Relaxed surfaces of Ti2Be17 (R-3m)

Miller indices refer to the conventional cell with roughly a = 7.3 Å, c = 10.7 Å. A slab's termination, or an adsorbate's site, needn't be the most stable one. Unless it was free, the lattice is the bulk crystal's, which may come from another functional.

A (0001) slab (51 Be and 6 Ti atoms), relaxed in r2SCAN with the first 19 atoms held:
57
Lattice="7.3317 0 0 -3.6658 6.3494 0 0 0 24.4005" pbc="T T F"
Be 0 4.233 10.927
Be 1.809 1.044 11.536
Be 5.523 1.044 11.536
Be 3.666 4.261 11.536
Be 3.666 0 11.655
Be -1.833 3.175 11.655
Be 1.833 3.175 11.655
Be 0 2.089 11.775
Be -1.857 5.305 11.775
Be 1.857 5.305 11.775
Be 3.666 2.116 12.384
Ti 0 0 13.413
Be 2.584 0.243 13.443
Be 4.748 0.243 13.443
Be 1.502 2.116 13.443
Be 5.83 2.116 13.443
Be 2.584 3.99 13.443
Be 4.748 3.99 13.443
Ti 0 4.233 13.474
Be 0 0 7.463
Be 3.666 0.124 8.038
Be 0 2.066 8.042
Be 1.94 3.113 8.038
Be 5.392 3.113 8.038
Be -1.876 5.316 8.042
Be 1.876 5.316 8.042
Be 1.746 1.008 8.295
Be 5.586 1.008 8.295
Be 3.666 4.334 8.295
Be 0 4.233 8.633
Ti 3.666 2.116 9.864
Be -1.072 2.357 9.855
Be 1.072 2.357 9.855
Be -2.161 4.243 9.855
Be 2.161 4.243 9.855
Be -1.089 6.099 9.855
Be 1.089 6.099 9.855
Ti 0 0 10.053
Be 3.666 2.116 14.461
Be 0 2.132 15.142
Be -1.82 5.284 15.142
Be 1.82 5.284 15.142
Be 1.823 1.052 15.268
Be 5.509 1.052 15.268
Be -1.821 3.182 15.299
Be 1.821 3.182 15.299
Be 3.666 4.245 15.268
Be 0 6.335 15.299
Be 0 0 16.172
Ti 0 4.233 16.767
Ti 3.666 2.116 16.882
Be -1.135 2.012 17.054
Be 1.135 2.012 17.054
Be -2.491 4.361 17.054
Be 2.491 4.361 17.054
Be -1.356 6.326 17.054
Be 1.356 6.326 17.054

A (10-11) slab (34 Be and 4 Ti atoms), relaxed in r2SCAN with the first 13 atoms held:
38
Lattice="5.5416 0 0 -0.6916 5.4983 0 0 0 24.7907" pbc="T T F"
Be 4.166 1.213 10.622
Be 0.667 4.3 10.956
Be 0.74 0.79 11.695
Be 4.158 4.666 11.695
Ti 2.522 2.664 11.919
Be -0.285 2.728 11.976
Be 2.108 5.441 11.976
Be 4.504 0.915 12.814
Be 0.667 1.888 13.652
Be 3.06 4.601 13.652
Ti 0.253 4.665 13.709
Be 2.727 1.04 13.934
Be 4.158 2.663 13.934
Be 5.334 0.183 7.408
Be 1.361 1.3 8.159
Be 3.73 3.986 8.159
Be 3.452 0.403 8.425
Be 4.881 2.022 8.425
Ti 0.909 4.086 8.362
Be 2.791 2.426 9.241
Be 5.537 0.004 9.585
Be 2.084 0.607 10.049
Be 4.508 3.354 10.049
Be 0.753 2.236 10.086
Be 2.726 4.472 10.086
Be 2.108 3.029 14.637
Be 4.838 0.62 15.044
Be 0.026 2.843 15.53
Be 2.032 5.117 15.53
Be 1.404 1.246 15.554
Be 3.789 3.95 15.554
Be 3.496 1.804 16.167
Be -0.047 4.93 16.403
Be 0.048 1.428 17.163
Ti 1.798 3.302 17.163
Be 3.439 5.273 17.163
Be 2.121 0.543 17.424
Be 4.576 3.326 17.424

A (11-20) slab (51 Be and 6 Ti atoms), relaxed in r2SCAN with the first 19 atoms held:
57
Lattice="5.5416 0 0 1.3832 8.1958 0 0 0 24.6156" pbc="T T F"
Be 2.123 2.888 11.016
Be 4.802 5.307 11.016
Be 0 0 11.436
Be 2.05 0.765 11.743
Be 4.875 7.43 11.743
Be 0.346 2.049 11.767
Be 4.183 3.333 11.791
Be 2.742 4.863 11.791
Be 1.037 6.147 11.767
Be 0.692 4.098 12.098
Be 4.11 1.209 12.518
Be 2.815 6.986 12.518
Be 2.771 0 13.6
Be 0.684 0.809 13.6
Ti 2.328 2.755 13.6
Be 5.135 2.841 13.6
Be 1.79 5.355 13.6
Ti 4.597 5.44 13.6
Be 6.241 7.386 13.6
Be 3.93 1.29 7.548
Be 2.995 6.906 7.548
Be 0.692 4.098 7.838
Be 5.789 2.045 8.138
Be 4.233 3.329 8.138
Be 2.692 4.867 8.138
Be 1.136 6.151 8.138
Be 2 0.67 8.183
Be 4.925 7.526 8.183
Be 0 0 8.49
Be 2.189 2.802 8.708
Be 4.736 5.393 8.708
Be 1.081 1.275 9.929
Be 3.462 4.098 9.903
Be 5.844 6.921 9.929
Ti 3.889 1.361 9.997
Be 5.554 3.279 9.974
Be 1.371 4.916 9.974
Ti 3.036 6.835 9.997
Be 4.136 1.185 14.618
Be 2.788 7.011 14.618
Be 0.692 4.098 15.139
Be 5.879 2.043 15.409
Be 4.147 3.309 15.429
Be 2.778 4.887 15.429
Be 1.046 6.153 15.409
Be 2.043 0.772 15.486
Be 4.882 7.424 15.486
Be 0 0 15.682
Be 2.046 2.914 16.327
Be 4.879 5.282 16.327
Ti 3.922 1.352 17.063
Be 5.523 3.251 17.149
Be 1.402 4.944 17.149
Ti 3.003 6.844 17.063
Be 0.936 1.217 17.28
Be 3.462 4.098 17.345
Be 5.989 6.978 17.28

A (01-12) slab (51 Be and 6 Ti atoms), relaxed in r2SCAN with the first 19 atoms held:
57
Lattice="5.5416 0 0 0 7.3317 0 0 0 26.2283" pbc="T T F"
Be 1.388 0 11.448
Be 4.158 2.164 11.448
Be 4.158 5.168 11.448
Be 2.108 1.857 12.213
Be 2.108 5.475 12.213
Be 3.474 0 12.257
Be 0.048 1.082 12.657
Be 3.06 3.666 12.705
Be 0.048 6.25 12.657
Ti 0.253 3.666 12.79
Be 3.813 1.833 13.497
Be 3.813 5.499 13.497
Ti 1.83 0 14.203
Be 4.565 0 14.289
Be 2.035 2.584 14.336
Be 2.035 4.748 14.336
Be 4.151 3.666 14.736
Be 5.517 1.809 14.78
Be 5.517 5.523 14.78
Be 4.863 1.257 7.405
Be 4.863 6.074 7.405
Be 2.211 3.666 7.511
Be 4.281 3.666 8.079
Be 2.79 1.834 8.169
Be 2.79 5.497 8.169
Be 0.757 2.545 8.517
Be 0.757 4.787 8.517
Be 3.682 0 8.618
Ti 0.944 0 8.807
Be 4.516 1.835 9.371
Be 4.516 5.497 9.371
Ti 2.517 3.666 10.13
Be 5.274 3.666 10.142
Be 2.745 1.086 10.261
Be 2.745 6.246 10.261
Be 4.842 0 10.661
Be 0.669 1.853 10.68
Be 0.669 5.479 10.68
Be 0.704 3.666 15.534
Be 3.459 1.471 15.564
Be 3.459 5.861 15.564
Be 1.424 1.835 16.335
Be 1.424 5.497 16.335
Be 2.803 3.666 16.393
Be 4.87 2.592 16.7
Be 4.87 4.739 16.7
Be 2.334 0 16.835
Ti 5.118 0 16.889
Be 3.159 1.854 17.695
Be 3.159 5.478 17.695
Ti 1.093 3.666 18.187
Be 1.367 1.078 18.429
Be 4.024 3.666 18.384
Be 1.367 6.254 18.429
Be 3.377 0 18.688
Be 4.95 1.771 18.761
Be 4.95 5.56 18.761

A (01-11) slab (102 Be and 12 Ti atoms), relaxed in r2SCAN with the first 41 atoms held:
114
Lattice="7.3317 0 0 -3.6658 12.4675 0 0 0 25.544" pbc="T T F"
Be 3.666 10.684 10.908
Be 0 6.617 10.993
Be 3.666 2.55 11.078
Be 0 3.088 11.364
Be -1.082 8.28 11.695
Be 1.082 8.28 11.695
Be 1.857 1.812 11.855
Be 5.475 1.812 11.855
Be 2.164 4 11.904
Be 5.168 4 11.904
Ti 3.666 8.13 11.888
Be -1.833 10.234 11.904
Be 1.833 10.234 11.904
Ti 0 12.338 11.919
Be 1.857 6.188 11.953
Be 5.475 6.188 11.953
Be -2.584 12.188 12.112
Be 2.584 12.188 12.112
Be 0 4.912 12.443
Be 3.666 5.45 12.73
Be 0 1.383 12.814
Be 0 9.784 12.899
Be 3.666 10.322 13.185
Be 1.082 3.046 13.516
Be 6.25 3.046 13.516
Ti 3.666 2.896 13.709
Be 1.833 5 13.725
Be 5.499 5 13.725
Ti 0 7.105 13.741
Be -1.809 9.046 13.676
Be 1.809 9.046 13.676
Be -1.502 11.234 13.725
Be 1.502 11.234 13.725
Be 1.857 0.954 13.774
Be 5.475 0.954 13.774
Be 2.584 6.955 13.934
Be 4.748 6.955 13.934
Be 3.666 12.146 14.265
Be 3.666 0.217 14.551
Be 3.666 8.617 14.636
Be 0 4.55 14.72
Be 0 0.551 7.611
Be 3.666 4.57 7.564
Be 3.666 1.008 7.894
Be 2.524 6.244 8.1
Be 4.808 6.244 8.101
Be 1.659 1.957 8.176
Be 5.672 1.957 8.176
Be -1.75 8.204 8.195
Be 1.751 8.205 8.194
Be -1.844 12.302 8.231
Be 1.844 12.302 8.23
Ti 0.001 6.128 8.346
Be 1.834 4.238 8.37
Be 5.497 4.238 8.37
Ti 3.665 10.41 8.43
Be -1.093 10.211 8.54
Be 1.093 10.211 8.541
Be 3.666 2.893 8.849
Be 0 3.372 8.959
Be 3.666 7.761 9.149
Be 0 11.841 9.264
Be 0 8.354 9.521
Be 2.587 1.033 9.897
Be 4.745 1.033 9.897
Be -1.832 7.052 10.011
Be 1.832 7.053 10.011
Ti 0 0.915 10.097
Be 1.804 2.974 10.05
Be 5.529 2.973 10.05
Ti 3.665 5.128 10.141
Be -2.182 9.213 10.062
Be 2.181 9.213 10.062
Be -1.875 11.435 10.146
Be 1.875 11.435 10.146
Be -1.078 4.949 10.296
Be 1.078 4.949 10.296
Be 0 10.155 10.619
Be 3.666 5.082 15.009
Be -2.585 10.284 15.347
Be 2.585 10.284 15.347
Ti 0 1.849 15.539
Be 1.791 3.8 15.479
Be 5.54 3.8 15.478
Ti 0.001 10.091 15.504
Be -1.475 6.023 15.574
Be 1.476 6.023 15.574
Be -1.839 8.165 15.597
Be 1.839 8.164 15.598
Be -1.841 12.25 15.604
Be 1.84 12.251 15.604
Be 2.588 1.744 15.715
Be 4.743 1.744 15.716
Be 3.666 6.882 16.119
Be 3.666 3.396 16.36
Be 0 7.476 16.478
Be 3.666 11.865 16.747
Be 0 12.366 16.782
Be 2.572 5.023 17.094
Be 4.76 5.023 17.093
Ti 0 4.817 17.195
Ti 3.666 9.126 17.271
Be -1.721 11.004 17.315
Be 1.721 11.004 17.314
Be 1.685 0.819 17.439
Be 5.648 0.819 17.439
Be 1.815 2.932 17.385
Be 5.516 2.932 17.385
Be -1.908 7.032 17.446
Be 1.907 7.031 17.447
Be -1.137 8.987 17.48
Be 1.137 8.987 17.481
Be 3.666 1.756 17.728
Be 0 2.166 18.009

A (12-32) slab (85 Be and 10 Ti atoms), relaxed in r2SCAN with the first 34 atoms held:
95
Lattice="8.3117 0 0 0.9222 9.144 0 0 0 25.4952" pbc="T T F"
Be 8.138 0.645 10.913
Be 3.982 0.683 10.884
Be 8.322 2.943 10.889
Be 4.124 6.301 11.071
Be 5.539 7.837 11.322
Be 6.032 0.23 11.573
Be 2.018 5.886 11.731
Be 1.834 3.588 11.755
Be 6.174 5.848 11.76
Be 6.5 3.788 12.023
Be 8.28 5.097 11.969
Ti 2.896 8.372 12.04
Be 5.078 2.061 12.22
Be 3 1.796 12.418
Be 7.156 1.796 12.418
Be 0.922 1.53 12.615
Ti 4.027 4.363 12.795
Be 8.734 8.948 12.812
Be 6.955 7.639 12.866
Be 4.166 0.004 13.08
Be 4.904 6.849 13.104
Be 0.749 6.888 13.075
Be 8.28 3.362 13.262
Be 1.383 4.898 13.513
Be 2.799 6.435 13.764
Be 5.99 0.649 13.946
Be 6.174 2.947 13.922
Be 2.018 2.909 13.951
Be 2.344 0.848 14.213
Be 4.124 2.157 14.159
Ti 7.052 5.433 14.231
Be 1.844 8.266 14.41
Be 3.922 8 14.608
Be 8.078 8 14.608
Be 1.201 2.465 7.423
Be 0.72 0.307 7.479
Be 5.219 2.472 7.496
Be 5.632 0.46 7.617
Be 7.347 1.842 7.553
Ti 1.959 5.096 7.836
Be 3.008 7.695 7.928
Be 5.143 7.823 7.881
Be 7.243 7.635 8.119
Be 0.97 7.398 8.248
Ti 3.113 1.071 8.44
Be 5.956 4.466 8.415
Be 7.93 5.748 8.518
Be 8.14 3.663 8.578
Be 3.955 3.632 8.655
Be 4.126 5.912 8.729
Be 7.346 0.096 8.917
Be 0.392 1.665 9.156
Be 1.883 3.156 9.391
Be 2.013 8.786 9.542
Be 6.203 8.806 9.533
Be 6.002 6.497 9.564
Be 4.129 8.02 9.748
Ti 6.142 2.208 9.817
Be 2.343 6.706 9.82
Be 0.93 4.958 10.077
Be 3.009 4.731 10.218
Be 7.151 4.723 10.184
Be 5.075 4.493 10.418
Be 3.658 2.743 10.603
Ti 8.217 7.29 10.646
Be 1.864 1.442 10.669
Be 5.997 7.754 14.796
Ti 8.181 1.38 14.989
Be 4.565 6.022 15.046
Be 2.807 4.702 15.098
Be 0.72 3.904 15.28
Be 4.93 3.948 15.283
Be 0.932 6.2 15.251
Be 4.12 0.442 15.438
Be 5.599 1.936 15.704
Be 6.994 3.503 15.915
Be 2.774 6.792 16.145
Be 2.927 9.128 16.078
Be 7.062 9.088 16.186
Ti 2.917 2.497 16.409
Be 7.386 6.999 16.369
Be 9.155 8.451 16.487
Be 5.967 5.336 16.6
Be 8.042 5.084 16.77
Be 3.935 5.025 16.937
Be 1.786 4.776 16.964
Ti 4.935 7.687 17.063
Be 7.026 1.676 17.215
Be 0.391 3.045 17.185
Be 5.335 3.294 17.366
Be 0.854 1.047 17.455
Be 4.85 1.1 17.484
Be 0.958 6.627 17.463
Be 2.514 8.085 17.842
Be 2.878 0.564 17.991
